Relaxed structures: Y3GaN

In Y3GaN, a fraction x of the Ga atoms was replaced by Al. Every composition used one cell of 10 atoms with 2 of these sites, and the atoms and the lattice relaxed.

Y3GaN (Pm-3m), relaxed in vdW-DF3-opt2 (Quantum ESPRESSO):
{"group": "Pm-3m", "cell": {"a": 4.712}, "sites": [["Ga", "1a", 0, 0, 0], ["N", "1b", 0.5, 0.5, 0.5], ["Y", "3c", 0, 0.5, 0.5]]}

Y3GaN (Pm-3m), relaxed in optB86b-vdW (VASP):
{"group": "Pm-3m", "cell": {"a": 4.714}, "sites": [["Ga", "1a", 0, 0, 0], ["N", "1b", 0.5, 0.5, 0.5], ["Y", "3c", 0, 0.5, 0.5]]}

Y3GaN (Pm-3m), relaxed in r2SCAN+rVV10 (VASP):
{"group": "Pm-3m", "cell": {"a": 4.725}, "sites": [["Ga", "1a", 0, 0, 0], ["N", "1b", 0.5, 0.5, 0.5], ["Y", "3c", 0, 0.5, 0.5]]}

Y3GaN (Pm-3m), relaxed in HISS (our DFT code):
{"group": "Pm-3m", "cell": {"a": 4.726}, "sites": [["Ga", "1a", 0, 0, 0], ["N", "1b", 0.5, 0.5, 0.5], ["Y", "3c", 0, 0.5, 0.5]]}

Y3GaN (Pm-3m), relaxed in vdW-DF-cx (SIESTA):
{"group": "Pm-3m", "cell": {"a": 4.714}, "sites": [["Ga", "1a", 0, 0, 0], ["N", "1b", 0.5, 0.5, 0.5], ["Y", "3c", 0, 0.5, 0.5]]}

Y6AlGaN2 (Fm-3m), relaxed in PBEsol (our DFT code):
{"group": "Fm-3m", "cell": {"a": 9.419}, "sites": [["Al", "4a", 0, 0, 0], ["Ga", "4b", 0, 0, 0.5], ["N", "8c", 0.25, 0.25, 0.25], ["Y", "24d", 0, 0.25, 0.25]]}

Y6AlGaN2 (Fm-3m), relaxed in vdW-DF3-opt2 (Quantum ESPRESSO):
{"group": "Fm-3m", "cell": {"a": 9.456}, "sites": [["Al", "4a", 0, 0, 0], ["Ga", "4b", 0, 0, 0.5], ["N", "8c", 0.25, 0.25, 0.25], ["Y", "24d", 0, 0.25, 0.25]]}

Y6AlGaN2 (Fm-3m), relaxed in optB86b-vdW (VASP):
{"group": "Fm-3m", "cell": {"a": 9.46}, "sites": [["Al", "4a", 0, 0, 0], ["Ga", "4b", 0, 0, 0.5], ["N", "8c", 0.25, 0.25, 0.25], ["Y", "24d", 0, 0.25, 0.25]]}

Y6AlGaN2 (Fm-3m), relaxed in r2SCAN+rVV10 (VASP):
{"group": "Fm-3m", "cell": {"a": 9.483}, "sites": [["Al", "4a", 0, 0, 0], ["Ga", "4b", 0, 0, 0.5], ["N", "8c", 0.25, 0.25, 0.25], ["Y", "24d", 0, 0.25, 0.25]]}

Y6AlGaN2 (Fm-3m), relaxed in HSE06 (our DFT code):
{"group": "Fm-3m", "cell": {"a": 9.492}, "sites": [["Al", "4a", 0, 0, 0], ["Ga", "4b", 0, 0, 0.5], ["N", "8c", 0.25, 0.25, 0.25], ["Y", "24d", 0, 0.25, 0.25]]}

Y6AlGaN2 (Fm-3m), relaxed in HISS (our DFT code):
{"group": "Fm-3m", "cell": {"a": 9.483}, "sites": [["Al", "4a", 0, 0, 0], ["Ga", "4b", 0, 0, 0.5], ["N", "8c", 0.25, 0.25, 0.25], ["Y", "24d", 0, 0.25, 0.25]]}

Y6AlGaN2 (Fm-3m), relaxed in vdW-DF-cx (SIESTA):
{"group": "Fm-3m", "cell": {"a": 9.459}, "sites": [["Al", "4a", 0, 0, 0], ["Ga", "4b", 0, 0, 0.5], ["N", "8c", 0.25, 0.25, 0.25], ["Y", "24d", 0, 0.25, 0.25]]}

Y3AlN (Pm-3m), relaxed in vdW-DF3-opt2 (Quantum ESPRESSO):
{"group": "Pm-3m", "cell": {"a": 4.744}, "sites": [["Al", "1a", 0, 0, 0], ["N", "1b", 0.5, 0.5, 0.5], ["Y", "3c", 0, 0.5, 0.5]]}

Y3AlN (Pm-3m), relaxed in optB86b-vdW (VASP):
{"group": "Pm-3m", "cell": {"a": 4.746}, "sites": [["Al", "1a", 0, 0, 0], ["N", "1b", 0.5, 0.5, 0.5], ["Y", "3c", 0, 0.5, 0.5]]}
